Relaxed surfaces of KP4Al3Sn (P63mc)

Miller indices refer to the conventional cell with roughly a = 3.9 Å, c = 31.6 Å. A slab's termination, or an adsorbate's site, needn't be the most stable one. Unless it was free, the lattice is the bulk crystal's, which may come from another functional.

A (0001) slab (12 Al, 4 K, 16 P and 4 Sn atoms), relaxed in r2SCAN+rVV10 with the first 26 atoms held:
36
Lattice="3.8872 0 0 0 6.7329 0 0 0 47.2055" pbc="T T F"
P 1.944 1.122 13.266
P 0 4.489 13.266
Al 0 2.244 13.995
Al 1.944 5.611 13.995
P 0 2.244 16.412
P 1.944 5.611 16.412
Al 0 0 17.143
Al 1.944 3.366 17.143
Sn 0 0 19.875
Sn 1.944 3.366 19.875
P 0 2.244 21.109
P 1.944 5.611 21.109
K 1.944 1.122 23.603
K 0 4.489 23.603
P 0 0 25.879
P 1.944 3.366 25.879
Al 0 2.244 26.679
Al 1.944 5.611 26.679
P 0 2.244 29.089
P 1.944 5.611 29.089
Al 1.944 1.122 29.818
Al 0 4.489 29.818
P 1.944 1.122 32.235
P 0 4.489 32.235
Al 0 0 32.966
Al 1.944 3.366 32.966
K 1.944 5.654 7.976
P 1.944 3.362 10.011
P 0 0.009 10.075
Al 1.944 1.152 10.845
Al 0 4.461 10.855
Sn 1.944 3.392 35.701
Sn 0 6.708 35.705
P 1.944 1.117 36.915
P 0 4.496 36.97
K 0 2.203 39.102

A (11-20) slab (36 Al, 12 K, 48 P and 12 Sn atoms), relaxed in r2SCAN+rVV10:
108
Lattice="6.7329 0 0 0 31.6455 0 0 0 25.2781" pbc="T T F"
K 2.43 0.295 7.194
K 4.303 16.117 7.194
P 4.649 5.544 7.633
P 2.438 8.58 7.577
P 2.084 21.367 7.633
P 4.295 24.402 7.577
P 0.035 2.296 7.75
P 2.397 13.404 7.679
P 6.698 18.118 7.75
P 4.336 29.227 7.679
Sn 0.408 12.07 8.104
Sn 6.325 27.893 8.104
Al 2.612 6.366 8.282
Al 4.121 22.189 8.282
Al 4.846 3.344 8.356
Al 0.491 9.399 8.393
Al 1.887 19.167 8.356
Al 6.242 25.221 8.393
Al 3.351 9.361 9.615
Sn 3.367 12.083 9.596
K 1.101 15.736 9.575
Al 3.382 25.184 9.615
Sn 3.366 27.906 9.596
K 5.631 31.559 9.575
P 3.359 2.205 9.726
Al 1.109 3.012 9.711
Al 5.618 6.186 9.676
P 5.607 13.337 9.665
P 3.374 18.028 9.726
Al 5.624 18.834 9.711
Al 1.115 22.009 9.676
P 1.126 29.16 9.665
P 1.128 5.424 9.781
P 5.595 8.578 9.797
P 5.605 21.247 9.781
P 1.138 24.401 9.797
P 4.512 5.434 11.642
P 2.276 8.61 11.622
P 2.274 13.279 11.64
K 4.487 15.725 11.631
P 2.221 21.257 11.642
P 4.457 24.433 11.622
P 4.459 29.102 11.64
K 2.246 31.548 11.631
P 6.731 2.202 11.668
Al 4.496 3.015 11.697
Al 2.271 6.193 11.715
Al 0.025 9.359 11.72
Sn 0.012 12.093 11.651
P 0.002 18.025 11.668
Al 2.237 18.838 11.697
Al 4.462 22.016 11.715
Al 6.708 25.182 11.72
Sn 6.721 27.915 11.651
P 3.365 2.202 13.61
Al 1.13 3.015 13.581
P 1.146 5.434 13.636
Al 5.637 6.193 13.563
Al 3.391 9.359 13.558
Sn 3.379 12.093 13.627
P 5.641 13.279 13.638
K 1.121 15.725 13.647
P 3.368 18.025 13.61
Al 5.603 18.838 13.581
P 5.587 21.257 13.636
Al 1.096 22.016 13.563
Al 3.342 25.182 13.558
Sn 3.354 27.915 13.627
P 1.092 29.102 13.638
K 5.612 31.548 13.647
P 5.643 8.61 13.657
P 1.09 24.433 13.657
P 4.495 5.424 15.497
P 2.228 8.578 15.482
P 2.238 21.247 15.497
P 4.505 24.401 15.482
P 6.726 2.205 15.552
Al 4.475 3.012 15.567
Al 2.252 6.186 15.602
P 2.24 13.337 15.613
P 0.007 18.028 15.552
Al 2.257 18.834 15.567
Al 4.481 22.009 15.602
P 4.493 29.16 15.613
Al 6.718 9.361 15.663
Sn 0 12.083 15.682
K 4.468 15.736 15.704
Al 0.015 25.184 15.663
Sn 0 27.906 15.682
K 2.265 31.559 15.704
Al 1.48 3.344 16.922
Al 3.857 9.399 16.885
Al 5.253 19.167 16.922
Al 2.876 25.221 16.885
Al 5.979 6.366 16.996
Al 0.754 22.189 16.996
Sn 3.774 12.07 17.174
Sn 2.959 27.893 17.174
P 3.402 2.296 17.528
P 3.331 18.118 17.528
P 1.283 5.544 17.645
P 5.763 13.404 17.599
P 5.45 21.367 17.645
P 0.97 29.227 17.599
P 5.805 8.58 17.702
P 0.928 24.402 17.702
K 5.797 0.295 18.084
K 0.936 16.117 18.084

A (0001) slab (6 Al, 2 K, 8 P and 2 Sn atoms), relaxed in r2SCAN+rVV10 with the first 12 atoms held:
18
Lattice="3.8872 0 0 -1.9436 3.3665 0 0 0 44.7117" pbc="T T F"
P 1.944 1.122 13.266
Al 0 2.244 13.995
P 0 2.244 16.412
Al 0 0 17.143
Sn 0 0 19.875
P 0 2.244 21.109
K 1.944 1.122 23.603
P 0 0 25.879
Al 0 2.244 26.679
P 0 2.244 29.089
Al 1.944 1.122 29.818
P 1.944 1.122 32.235
K 0 2.244 7.796
P 0 0 10.045
Al 1.944 1.122 10.869
Al 0 0 32.973
Sn 0 0 35.701
P 1.944 1.122 36.849

A (11-21) slab (36 Al, 12 K, 48 P and 12 Sn atoms), relaxed in r2SCAN+rVV10 with the first 40 atoms held:
108
Lattice="6.7329 0 0 3.3665 31.7052 0 0 0 27.0469" pbc="T T F"
Sn 3.366 27.747 11.431
P 7.855 28.979 11.507
K 5.611 31.468 11.66
P 6.733 2.034 11.799
Al 4.489 2.833 11.849
P 4.489 5.238 11.996
Al 2.244 5.966 12.041
P 2.244 8.379 12.189
Al 6.733 9.108 12.234
Sn 6.733 11.835 12.401
P 2.244 13.066 12.477
K 4.489 15.556 12.63
P 6.733 17.827 12.769
Al 2.244 18.626 12.819
P 2.244 21.031 12.966
Al 4.489 21.759 13.011
P 4.489 24.172 13.159
Al 6.733 24.901 13.204
Sn 6.733 27.628 13.371
P 4.489 28.859 13.447
K 8.977 31.349 13.6
P 3.366 1.915 13.739
Al 1.122 2.714 13.788
P 1.122 5.119 13.936
Al 5.611 5.847 13.981
P 5.611 8.26 14.129
Al 3.366 8.989 14.174
Sn 3.366 11.716 14.341
P 5.611 12.947 14.417
K 7.855 15.436 14.57
P 3.366 17.708 14.709
Al 5.611 18.507 14.758
P 5.611 20.912 14.906
Al 7.855 21.64 14.951
P 7.855 24.053 15.099
Al 3.366 24.782 15.144
Sn 3.366 27.509 15.311
P 7.855 28.74 15.387
K 5.611 31.229 15.54
P 6.733 1.796 15.679
K 2.216 0.25 7.418
P 6.729 2.283 7.871
P 4.623 5.564 7.976
P 2.424 8.622 8.126
K 4.283 16.182 8.183
Al 4.824 3.309 8.524
P 2.378 13.421 8.525
Al 2.588 6.357 8.655
P 6.697 18.112 8.839
Sn 7.132 12.064 8.894
P 8.833 21.362 8.942
Al 7.191 9.373 8.956
P 4.308 24.416 9.094
Al 8.616 19.115 9.51
Al 4.137 22.15 9.624
P 4.395 29.187 9.559
K 8.979 31.549 9.644
P 3.336 2.113 9.844
Sn 6.391 27.818 9.807
Al 1.075 2.907 9.858
Al 6.282 25.154 9.922
P 1.098 5.316 10.076
Al 5.585 6.076 10.057
Al 3.31 9.264 10.229
P 5.556 8.461 10.288
Sn 3.346 11.99 10.367
P 5.586 13.235 10.51
K 7.823 15.648 10.547
P 3.379 17.914 10.818
Al 5.634 18.711 10.841
P 5.63 21.116 11.047
Al 7.879 21.867 11.03
Al 3.422 25.038 11.199
P 7.91 24.245 11.263
Al 4.469 2.571 15.753
P 4.465 4.983 15.853
Al 2.217 5.731 15.959
P 2.186 8.123 16.028
Al 6.671 8.907 16.183
Sn 6.713 11.626 16.381
P 2.22 12.878 16.388
K 4.457 15.278 16.649
P 6.747 17.559 16.658
Al 2.269 18.354 16.73
P 2.267 20.767 16.821
Al 4.515 21.514 16.93
P 4.547 23.905 16.999
Al 1.486 2.83 17.123
Al 6.79 24.711 17.151
Sn 6.737 27.441 17.336
P 4.497 28.688 17.347
Al 5.957 5.839 17.391
Al 3.821 8.859 17.465
P 3.386 1.721 17.643
Sn 3.767 11.523 17.853
P 1.264 4.983 17.974
Al 5.252 18.595 18.101
P 5.788 8.019 18.196
K 9.208 31.521 18.248
P 5.747 12.824 18.384
Al 7.507 21.621 18.359
Al 2.913 24.641 18.435
P 3.333 17.517 18.643
Sn 2.948 27.323 18.768
P 5.47 20.756 18.939
K 7.642 15.534 19.081
P 7.675 23.805 19.158
P 7.783 28.729 19.238

A (11-21) slab (36 Al, 12 K, 48 P and 12 Sn atoms), relaxed in r2SCAN+rVV10 with the first 40 atoms held:
108
Lattice="6.7329 0 0 3.3665 31.7052 0 0 0 27.0469" pbc="T T F"
Sn 3.366 27.747 11.431
P 7.855 28.979 11.507
K 5.611 31.468 11.66
P 6.733 2.034 11.799
Al 4.489 2.833 11.849
P 4.489 5.238 11.996
Al 2.244 5.966 12.041
P 2.244 8.379 12.189
Al 6.733 9.108 12.234
Sn 6.733 11.835 12.401
P 2.244 13.066 12.477
K 4.489 15.556 12.63
P 6.733 17.827 12.769
Al 2.244 18.626 12.819
P 2.244 21.031 12.966
Al 4.489 21.759 13.011
P 4.489 24.172 13.159
Al 6.733 24.901 13.204
Sn 6.733 27.628 13.371
P 4.489 28.859 13.447
K 8.977 31.349 13.6
P 3.366 1.915 13.739
Al 1.122 2.714 13.788
P 1.122 5.119 13.936
Al 5.611 5.847 13.981
P 5.611 8.26 14.129
Al 3.366 8.989 14.174
Sn 3.366 11.716 14.341
P 5.611 12.947 14.417
K 7.855 15.436 14.57
P 3.366 17.708 14.709
Al 5.611 18.507 14.758
P 5.611 20.912 14.906
Al 7.855 21.64 14.951
P 7.855 24.053 15.099
Al 3.366 24.782 15.144
Sn 3.366 27.509 15.311
P 7.855 28.74 15.387
K 5.611 31.229 15.54
P 6.733 1.796 15.679
K 2.178 0.171 7.462
P 6.722 2.274 7.885
P 4.623 5.566 7.974
P 2.422 8.627 8.126
K 4.324 16.113 8.212
Al 4.814 3.315 8.524
P 2.376 13.414 8.515
Al 2.589 6.366 8.654
Sn 7.112 12.071 8.865
P 6.704 18.113 8.85
P 8.834 21.367 8.941
Al 7.19 9.389 8.954
P 4.31 24.422 9.094
Al 8.627 19.122 9.51
Al 4.137 22.161 9.624
P 4.387 29.183 9.552
K 8.965 31.533 9.653
P 3.336 2.109 9.842
Sn 6.409 27.837 9.777
Al 1.079 2.915 9.865
Al 6.28 25.178 9.923
P 1.099 5.319 10.073
Al 5.585 6.082 10.057
Al 3.309 9.27 10.229
P 5.557 8.466 10.285
Sn 3.341 11.994 10.364
P 5.587 13.232 10.51
K 7.832 15.634 10.549
P 3.38 17.912 10.817
Al 5.632 18.718 10.848
P 5.63 21.12 11.044
Al 7.879 21.875 11.03
Al 3.421 25.039 11.198
P 7.906 24.252 11.258
Al 4.472 2.579 15.748
P 4.465 4.987 15.855
Al 2.216 5.739 15.96
P 2.186 8.129 16.031
Al 6.669 8.912 16.184
Sn 6.707 11.63 16.384
P 2.22 12.875 16.388
K 4.465 15.263 16.645
P 6.748 17.557 16.659
Al 2.267 18.361 16.724
P 2.267 20.77 16.824
Al 4.515 21.518 16.93
P 4.547 23.909 17
Al 1.478 2.84 17.122
Al 6.791 24.716 17.151
Sn 6.74 27.445 17.341
P 4.495 28.687 17.346
Al 5.955 5.848 17.394
Al 3.819 8.876 17.469
P 3.382 1.725 17.636
Sn 3.745 11.527 17.883
P 1.264 4.989 17.976
Al 5.263 18.6 18.102
P 5.785 8.025 18.197
K 9.198 31.495 18.237
P 5.744 12.816 18.392
Al 7.507 21.628 18.361
Al 2.913 24.65 18.435
P 3.34 17.515 18.633
Sn 2.952 27.326 18.779
P 5.47 20.759 18.94
K 7.682 15.468 19.044
P 7.676 23.809 19.159
P 7.777 28.72 19.255

A (11-22) slab (36 Al, 12 K, 48 P and 12 Sn atoms), relaxed in r2SCAN+rVV10 with the first 40 atoms held:
108
Lattice="6.7329 0 0 0 31.8834 0 0 0 26.8307" pbc="T T F"
P 5.611 12.993 11.334
P 4.489 28.935 11.334
K 1.122 15.469 11.638
K 2.244 31.41 11.638
P 0 1.786 11.916
P 3.366 17.728 11.916
Al 4.489 2.581 12.013
Al 5.611 18.522 12.013
P 4.489 4.972 12.307
P 5.611 20.914 12.307
Al 2.244 5.696 12.396
Al 1.122 21.637 12.396
P 2.244 8.095 12.691
P 1.122 24.037 12.691
Al 0 8.82 12.78
Al 3.366 24.762 12.78
Sn 0 11.532 13.113
Sn 3.366 27.473 13.113
P 2.244 12.756 13.263
P 1.122 28.698 13.263
K 4.489 15.232 13.567
K 5.611 31.173 13.567
P 3.366 1.549 13.845
P 0 17.491 13.845
Al 1.122 2.344 13.942
Al 2.244 18.285 13.942
P 1.122 4.735 14.236
P 2.244 20.677 14.236
Al 5.611 5.459 14.325
Al 4.489 21.4 14.325
P 5.611 7.858 14.62
P 4.489 23.8 14.62
Al 3.366 8.583 14.709
Al 0 24.525 14.709
Sn 3.366 11.295 15.042
Sn 0 27.236 15.042
P 5.611 12.519 15.192
P 4.489 28.461 15.192
K 1.122 14.995 15.496
K 2.244 30.936 15.496
K 2.187 0.229 7.458
K 1.18 16.17 7.458
P 6.713 2.275 8.027
P 3.387 18.217 8.027
P 4.616 5.556 8.315
P 5.484 21.498 8.315
P 2.407 8.597 8.647
P 0.96 24.539 8.647
Al 4.807 3.279 8.731
Al 5.293 19.221 8.731
Al 2.58 6.313 9.041
Al 0.787 22.254 9.041
P 2.288 13.388 9.304
P 1.078 29.33 9.304
Al 0.445 9.322 9.522
Sn 0.283 11.987 9.493
Al 2.922 25.263 9.522
Sn 3.084 27.929 9.493
K 4.507 15.656 9.631
K 5.593 31.597 9.631
P 3.331 1.989 9.969
Al 1.075 2.792 10.042
P 0.035 17.93 9.969
Al 2.292 18.733 10.042
P 1.091 5.179 10.394
Al 5.577 5.95 10.426
P 2.276 21.121 10.394
Al 4.522 21.891 10.426
P 5.544 8.316 10.797
Al 3.293 9.125 10.78
P 4.555 24.257 10.797
Al 0.073 25.067 10.78
Sn 3.306 11.857 11.061
Sn 0.061 27.799 11.061
P 6.704 1.291 15.777
P 3.396 17.232 15.777
Al 4.457 2.09 15.893
Al 5.642 18.032 15.893
P 4.461 4.486 16.144
P 5.638 20.427 16.144
Al 2.213 5.225 16.295
Al 1.154 21.167 16.295
P 2.182 7.604 16.51
P 1.184 23.545 16.51
Al 6.672 8.399 16.708
Al 3.428 24.341 16.708
Sn 6.726 11.11 17.062
P 2.236 12.353 17.142
Sn 3.373 27.051 17.062
P 1.131 28.294 17.142
Al 1.451 2.257 17.272
Al 1.915 18.198 17.272
P 3.361 1.123 17.723
Al 5.952 5.253 17.73
P 0.005 17.065 17.723
Al 4.147 21.195 17.73
Al 3.813 8.26 17.989
Al 6.286 24.202 17.989
K 4.279 15.095 18.212
K 5.82 31.037 18.212
P 1.255 4.35 18.256
P 2.112 20.292 18.256
Sn 3.778 10.909 18.492
Sn 6.321 26.851 18.492
P 5.784 7.379 18.661
P 4.316 23.32 18.661
P 5.69 12.265 19.052
P 4.409 28.206 19.052
